Relaxed crystal structures

Mg2MnAl2 (I4/mmm), relaxed in r2SCAN:
{"group": "I4/mmm", "cell": {"a": 2.908, "c": 20.58}, "sites": [["Mn", "2a", 0, 0, 0], ["Al", "4e", 0, 0, 0.4181], ["Mg", "4e", 0, 0, 0.1889]]}

Mg2MnAl3 (Cmcm), relaxed in r2SCAN:
{"group": "Cmcm", "cell": {"a": 5.369, "b": 8.912, "c": 8.622}, "sites": [["Mg", "8f", 0, 0.3305, 0.0639], ["Mn", "4c", 0, 0.8402, 0.25], ["Al", "4a", 0, 0, 0], ["Al", "8g", 0.258, 0.0913, 0.25]]}

Mg2MnAl3 (R-3m), relaxed in r2SCAN:
{"group": "R-3m", "cell": {"a": 5.365, "c": 12.444}, "sites": [["Mn", "3a", 0, 0, 0], ["Al", "9d", 0.5, 0, 0.5], ["Mg", "6c", 0, 0, 0.3723]]}

Mg2MnAl3 (Ama2), relaxed in r2SCAN:
{"group": "Ama2", "cell": {"a": 8.588, "b": 9.202, "c": 5.233}, "sites": [["Mg", "8c", 0.0663, 0.3354, 0], ["Mn", "4b", 0.25, 0.0838, 0.2501], ["Al", "4b", 0.25, 0.0811, 0.7442], ["Al", "4b", 0.25, 0.8258, -0.0061], ["Al", "4a", 0, 0, 0.0298]]}

Mg3Mn2Al3 (P4/mmm), relaxed in r2SCAN:
{"group": "P4/mmm", "cell": {"a": 2.9, "c": 16.19}, "sites": [["Al", "1a", 0, 0, 0], ["Mn", "2h", 0.5, 0.5, 0.1051], ["Al", "2g", 0, 0, 0.2098], ["Mg", "2h", 0.5, 0.5, 0.3459], ["Mg", "1b", 0, 0, 0.5]]}

Mn2Be14Al3 (P-6m2), relaxed in r2SCAN:
{"group": "P-6m2", "cell": {"a": 4.26, "c": 11.135}, "sites": [["Mn", "2g", 0, 0, 0.3049], ["Al", "2i", "2/3", "1/3", 0.3736], ["Be", "2h", "1/3", "2/3", 0.3423], ["Be", "2g", 0, 0, 0.1029], ["Be", "1c", "1/3", "2/3", 0], ["Al", "1e", "2/3", "1/3", 0], ["Be", "6n", 0.4987, 0.5013, 0.1858], ["Be", "3k", 0.1611, 0.8389, 0.5]]}

Mg2MnAl3 (Pmna), relaxed in r2SCAN:
{"group": "Pmna", "cell": {"a": 5.37, "b": 5.216, "c": 7.403}, "sites": [["Mn", "2a", 0, 0, 0], ["Al", "2d", 0, 0.5, 0], ["Al", "4g", 0.25, 0.2212, 0.25], ["Mg", "4h", 0, 0.2498, 0.626]]}

ScMnAl8 (Amm2), relaxed in r2SCAN:
{"group": "Amm2", "cell": {"a": 3.977, "b": 3.993, "c": 20.247}, "sites": [["Sc", "2a", 0, 0, 0], ["Mn", "2a", 0, 0, 0.1958], ["Al", "2b", 0.5, 0, 0.4993], ["Al", "2b", 0.5, 0, 0.1033], ["Al", "2a", 0, 0, 0.6038], ["Al", "2b", 0.5, 0, 0.6992], ["Al", "2b", 0.5, 0, 0.2937], ["Al", "2a", 0, 0, 0.7923], ["Al", "2a", 0, 0, 0.3952], ["Al", "2b", 0.5, 0, 0.8935]]}

MnBe6Al2 (Imm2), relaxed in r2SCAN:
{"group": "Imm2", "cell": {"a": 4.337, "b": 12.983, "c": 6.142}, "sites": [["Al", "2a", 0, 0, 0], ["Mn", "4d", 0, 0.3334, -0.0037], ["Al", "2b", 0, 0.5, 0.2301], ["Al", "4d", 0, 0.1746, 0.2578], ["Be", "4d", 0, 0.088, 0.6117], ["Be", "4d", 0, 0.2503, 0.6282], ["Be", "4d", 0, 0.414, 0.6369], ["Be", "4c", 0.258, 0, 0.3778], ["Be", "8e", 0.2484, 0.3335, 0.37]]}

MnBe4Al (P63mc), relaxed in r2SCAN:
{"group": "P6_3mc", "cell": {"a": 4.331, "c": 7.049}, "sites": [["Mn", "2b", "1/3", "2/3", 0.063], ["Al", "2b", "1/3", "2/3", 0.4418], ["Be", "2a", 0, 0, 0.0135], ["Be", "6c", 0.8321, 0.1679, 0.2564]]}

MnBe4Al (P-6m2), relaxed in r2SCAN:
{"group": "P-6m2", "cell": {"a": 4.316, "c": 7.044}, "sites": [["Mn", "2g", 0, 0, 0.1853], ["Al", "2i", "2/3", "1/3", 0.3007], ["Be", "2h", "1/3", "2/3", 0.2502], ["Be", "3j", 0.4984, 0.5016, 0], ["Be", "3k", 0.1628, 0.8372, 0.5]]}
